Relaxed structures: P6/mmm HfB2(0001) on Cmcm Pd3S(001)

7 cells of HfB2(0001) on 3 of Pd3S(001), with [1-100] along [010]; the film is strained by +0.8% and −1.2% in the plane and +0.4% along its normal. The learned potential PET-MAD placed the film on the substrate, for up to three pairs of terminations. DFT then relaxed up to 6 Å on each side of the interface, with the rest of the substrate held and the rest of the film rigid, and the same atoms of each slab alone.

The interface (56 B, 28 Hf, 36 Pd and 12 S atoms), relaxed in r2SCAN+rVV10:
132
Lattice="-3.1518 4.3332 0 -7.3601 -8.6664 0 0 0 38.4" pbc="T T F"
Pd -10.42 -4.454 6.726
Pd -5.865 -4.454 6.726
Pd -4.462 -0.121 6.726
S -8.323 -7.338 8.042
S -6.921 -3.004 8.042
S -5.518 1.329 8.042
Pd -5.974 -6.747 8.189
Pd -8.207 -5.058 8.19
Pd -4.571 -2.413 8.189
Pd -6.805 -0.725 8.19
Pd -2.25 -0.725 8.19
Pd -3.168 1.92 8.189
Pd -10.502 -4.343 9.695
Pd -5.947 -4.343 9.695
Pd -4.544 -0.01 9.695
Pd -7.293 -6.317 11.264
S -9.517 -5.694 11.271
S -4.962 -5.694 11.271
Pd -8.21 -3.671 11.263
Pd -3.656 -3.671 11.263
Pd -5.89 -1.984 11.264
S -3.559 -1.361 11.271
Pd -2.253 0.662 11.263
Pd -4.487 2.35 11.264
Pd -5.957 -4.333 12.825
Pd -4.555 0 12.825
Pd 0 0 12.825
Pd -8.272 -4.95 14.34
S -6.998 -2.908 14.313
Pd -4.661 -2.317 14.337
S -8.34 -7.3 14.398
Pd -2.285 -0.669 14.386
S -5.561 1.355 14.389
Pd -3.217 1.968 14.373
Pd -6.059 -6.61 14.527
Pd -6.915 -0.61 14.512
Pd -4.51 -0.033 15.903
Pd -3.13 4.261 15.904
Pd -6.108 -4.107 16.002
Pd -7.574 -6.418 17.379
Pd -3.486 -3.4 17.382
Pd -8.346 -3.344 17.501
Pd -6.226 -1.727 17.49
Pd -2.077 0.258 17.538
Pd -4.171 2.057 17.538
S -9.534 -5.32 17.784
S -3.958 -1.21 17.789
S -5.433 -5.052 17.918
Hf -7.149 -8.136 19.726
Hf -5.173 -0.068 19.728
Hf -7.423 -5.012 19.758
Hf -4.907 -3.18 19.755
Hf -7.719 -1.965 19.846
Hf -2.337 -1.334 19.789
Hf -2.61 1.779 19.79
B -8.186 -6.678 21.457
B -6.39 -6.481 21.458
B -9.238 -5.233 21.463
B -5.633 -4.828 21.478
B -8.491 -3.599 21.475
B -6.677 -3.393 21.477
B -3.088 -2.967 21.456
B -5.924 -1.729 21.475
B -4.137 -1.522 21.463
B -6.981 -0.283 21.458
B -3.386 0.127 21.457
B -1.576 0.333 21.468
B -4.434 1.57 21.468
B -3.679 3.227 21.458
Hf -7.137 -8.13 23.203
Hf -7.438 -5.036 23.207
Hf -4.88 -3.175 23.206
Hf -7.737 -1.937 23.209
Hf -2.333 -1.318 23.205
Hf -5.181 -0.08 23.203
Hf -2.63 1.779 23.204
B -8.188 -6.682 24.941
B -6.385 -6.478 24.941
B -9.238 -5.24 24.941
B -5.635 -4.825 24.941
B -8.487 -3.587 24.941
B -6.685 -3.383 24.941
B -3.082 -2.968 24.941
B -5.934 -1.73 24.941
B -4.132 -1.526 24.941
B -6.984 -0.288 24.941
B -3.381 0.127 24.941
B -1.578 0.331 24.941
B -4.431 1.569 24.941
B -3.68 3.222 24.941
Hf -7.137 -8.128 26.686
Hf -7.436 -5.033 26.686
Hf -4.883 -3.176 26.686
Hf -7.736 -1.938 26.686
Hf -2.33 -1.319 26.686
Hf -5.183 -0.081 26.686
Hf -2.63 1.777 26.686
B -8.188 -6.684 28.407
B -6.385 -6.48 28.408
B -9.237 -5.242 28.408
B -5.635 -4.827 28.407
B -8.488 -3.589 28.407
B -6.684 -3.385 28.408
B -3.082 -2.97 28.407
B -5.935 -1.732 28.407
B -4.131 -1.528 28.408
B -6.984 -0.29 28.408
B -3.382 0.125 28.407
B -1.578 0.329 28.408
B -4.43 1.567 28.408
B -3.681 3.22 28.407
Hf -7.138 -8.13 30.156
Hf -7.438 -5.035 30.156
Hf -4.885 -3.178 30.156
Hf -7.737 -1.94 30.156
Hf -2.331 -1.321 30.156
Hf -5.184 -0.083 30.156
Hf -2.631 1.774 30.156
B -8.189 -6.682 31.767
B -6.382 -6.485 31.764
B -9.234 -5.247 31.764
B -5.636 -4.825 31.767
B -8.488 -3.587 31.767
B -6.681 -3.39 31.764
B -3.082 -2.968 31.767
B -5.935 -1.73 31.767
B -4.128 -1.533 31.764
B -6.98 -0.295 31.764
B -3.382 0.127 31.767
B -1.575 0.325 31.764
B -4.427 1.563 31.764
B -3.681 3.222 31.767

The strained slab of P6/mmm HfB2(0001) alone (56 B and 28 Hf atoms), relaxed in r2SCAN+rVV10:
84
Lattice="-3.1518 4.3332 0 -7.3601 -8.6664 0 0 0 25.6" pbc="T T F"
Hf -7.148 -8.114 6.807
Hf -7.447 -5.018 6.807
Hf -4.894 -3.161 6.807
Hf -7.746 -1.923 6.807
Hf -2.341 -1.304 6.807
Hf -5.193 -0.066 6.807
Hf -2.64 1.791 6.807
B -8.198 -6.668 8.489
B -6.396 -6.464 8.489
B -9.249 -5.226 8.489
B -5.645 -4.811 8.489
B -8.498 -3.573 8.489
B -6.696 -3.369 8.489
B -3.092 -2.954 8.489
B -5.945 -1.716 8.489
B -4.142 -1.512 8.489
B -6.995 -0.274 8.489
B -3.392 0.141 8.489
B -1.589 0.345 8.489
B -4.442 1.583 8.489
B -3.691 3.236 8.489
Hf -7.148 -8.114 10.231
Hf -7.447 -5.018 10.231
Hf -4.894 -3.161 10.231
Hf -7.746 -1.923 10.231
Hf -2.341 -1.304 10.231
Hf -5.193 -0.066 10.231
Hf -2.64 1.791 10.231
B -8.199 -6.668 11.966
B -6.396 -6.464 11.966
B -9.249 -5.226 11.966
B -5.645 -4.811 11.966
B -8.498 -3.573 11.966
B -6.695 -3.369 11.966
B -3.092 -2.954 11.966
B -5.945 -1.716 11.966
B -4.142 -1.512 11.966
B -6.995 -0.274 11.966
B -3.392 0.142 11.966
B -1.589 0.345 11.966
B -4.442 1.583 11.966
B -3.691 3.237 11.966
Hf -7.148 -8.114 13.71
Hf -7.447 -5.019 13.71
Hf -4.894 -3.161 13.71
Hf -7.747 -1.923 13.71
Hf -2.341 -1.304 13.71
Hf -5.193 -0.066 13.71
Hf -2.64 1.791 13.71
B -8.199 -6.67 15.432
B -6.396 -6.466 15.432
B -9.248 -5.228 15.432
B -5.646 -4.813 15.432
B -8.498 -3.575 15.432
B -6.695 -3.371 15.432
B -3.093 -2.956 15.432
B -5.945 -1.718 15.432
B -4.142 -1.514 15.432
B -6.994 -0.276 15.432
B -3.392 0.139 15.432
B -1.589 0.343 15.432
B -4.441 1.581 15.432
B -3.692 3.234 15.432
Hf -7.149 -8.116 17.181
Hf -7.448 -5.021 17.181
Hf -4.895 -3.164 17.181
Hf -7.748 -1.926 17.181
Hf -2.342 -1.307 17.181
Hf -5.195 -0.068 17.181
Hf -2.641 1.789 17.181
B -8.199 -6.668 18.792
B -6.392 -6.471 18.789
B -9.245 -5.233 18.789
B -5.646 -4.811 18.792
B -8.499 -3.573 18.792
B -6.692 -3.375 18.789
B -3.093 -2.954 18.792
B -5.946 -1.716 18.792
B -4.138 -1.518 18.789
B -6.991 -0.28 18.789
B -3.392 0.141 18.792
B -1.585 0.339 18.789
B -4.438 1.577 18.789
B -3.692 3.236 18.792

The interface (56 B, 28 Hf, 36 Pd and 12 S atoms), relaxed in r2SCAN+rVV10:
132
Lattice="-3.1518 4.3332 0 -7.3601 -8.6664 0 0 0 38.4" pbc="T T F"
S -8.282 -7.397 6.873
S -6.879 -3.064 6.873
S -5.477 1.27 6.873
Pd -5.942 -6.774 7.128
Pd -8.189 -5.096 7.131
Pd -4.539 -2.44 7.128
Pd -6.786 -0.762 7.131
Pd -2.232 -0.762 7.131
Pd -3.136 1.893 7.128
Pd -10.487 -4.359 8.543
Pd -5.933 -4.359 8.543
Pd -4.53 -0.026 8.543
Pd -7.295 -6.316 10.116
S -9.52 -5.687 10.137
S -4.966 -5.687 10.137
Pd -8.209 -3.665 10.116
Pd -3.655 -3.665 10.116
Pd -5.893 -1.982 10.116
S -3.563 -1.354 10.137
Pd -2.252 0.668 10.116
Pd -4.49 2.351 10.116
Pd -5.957 -4.333 11.688
Pd -4.555 0 11.688
Pd 0 0 11.688
Pd -8.253 -5.258 12.839
Pd -5.895 -6.787 13.04
Pd -6.839 -0.732 13.086
Pd -4.605 -2.366 13.165
Pd -2.271 -0.661 13.239
S -5.495 1.366 13.265
S -6.852 -3.043 13.446
S -8.215 -7.465 13.452
Pd -3.179 1.96 13.471
Pd -9.929 -4.295 14.906
Pd -4.569 -0.076 14.852
Pd -6.667 -4.734 14.981
Pd -4.091 -3.79 15.404
Pd -7.749 -2.157 15.486
S -2.753 2.231 15.922
S -4.212 -1.754 16.338
Pd -8.09 -6.54 17.176
Pd -8.544 -3.948 17.352
Pd -5.915 -3.499 17.365
Pd -2.309 -2.549 17.401
Pd -6.034 -0.818 17.407
Pd -0.515 -0.573 17.41
Pd -3.139 0.291 17.369
S -5.863 -5.903 17.499
Hf -4.522 -2.923 19.536
Hf -7.405 -1.734 19.539
Hf -2.322 2.034 19.539
Hf -6.841 -7.89 19.572
Hf -7.119 -4.807 19.575
Hf -1.998 -1.048 19.612
Hf -4.84 0.18 19.596
B -5.3 -4.581 21.242
B -7.869 -6.433 21.268
B -6.056 -6.234 21.256
B -8.915 -4.993 21.261
B -8.158 -3.343 21.256
B -6.347 -3.14 21.251
B -2.752 -2.727 21.28
B -5.603 -1.493 21.26
B -3.802 -1.285 21.268
B -6.655 -0.05 21.26
B -3.051 0.382 21.285
B -1.254 0.591 21.275
B -4.098 1.822 21.277
B -3.349 3.475 21.278
Hf -6.807 -7.878 23.006
Hf -7.105 -4.788 23
Hf -4.555 -2.933 23.007
Hf -7.406 -1.695 23.001
Hf -2.001 -1.07 23.014
Hf -4.856 0.163 23.013
Hf -2.3 2.027 23.013
B -7.859 -6.436 24.742
B -6.056 -6.232 24.742
B -8.909 -4.994 24.742
B -5.305 -4.579 24.742
B -8.158 -3.341 24.742
B -6.355 -3.137 24.742
B -2.752 -2.722 24.742
B -5.605 -1.484 24.742
B -3.802 -1.28 24.742
B -6.655 -0.042 24.742
B -3.051 0.373 24.742
B -1.249 0.577 24.742
B -4.102 1.815 24.742
B -3.351 3.469 24.742
Hf -6.808 -7.882 26.486
Hf -7.107 -4.787 26.486
Hf -4.554 -2.93 26.486
Hf -7.407 -1.692 26.486
Hf -2.001 -1.073 26.486
Hf -4.853 0.166 26.486
Hf -2.3 2.023 26.486
B -7.859 -6.438 28.208
B -6.056 -6.234 28.209
B -8.908 -4.996 28.209
B -5.306 -4.581 28.208
B -8.159 -3.343 28.208
B -6.355 -3.139 28.209
B -2.753 -2.724 28.208
B -5.605 -1.486 28.208
B -3.802 -1.282 28.209
B -6.654 -0.044 28.209
B -3.052 0.371 28.208
B -1.249 0.575 28.209
B -4.101 1.813 28.209
B -3.352 3.466 28.208
Hf -6.809 -7.884 29.957
Hf -7.108 -4.789 29.957
Hf -4.555 -2.932 29.957
Hf -7.408 -1.694 29.957
Hf -2.002 -1.075 29.957
Hf -4.854 0.163 29.957
Hf -2.301 2.021 29.957
B -7.859 -6.436 31.568
B -6.052 -6.239 31.565
B -8.905 -5.001 31.565
B -5.306 -4.579 31.568
B -8.159 -3.341 31.568
B -6.352 -3.144 31.565
B -2.753 -2.722 31.568
B -5.606 -1.484 31.568
B -3.799 -1.286 31.565
B -6.651 -0.048 31.565
B -3.052 0.373 31.568
B -1.245 0.571 31.565
B -4.098 1.809 31.565
B -3.352 3.468 31.568
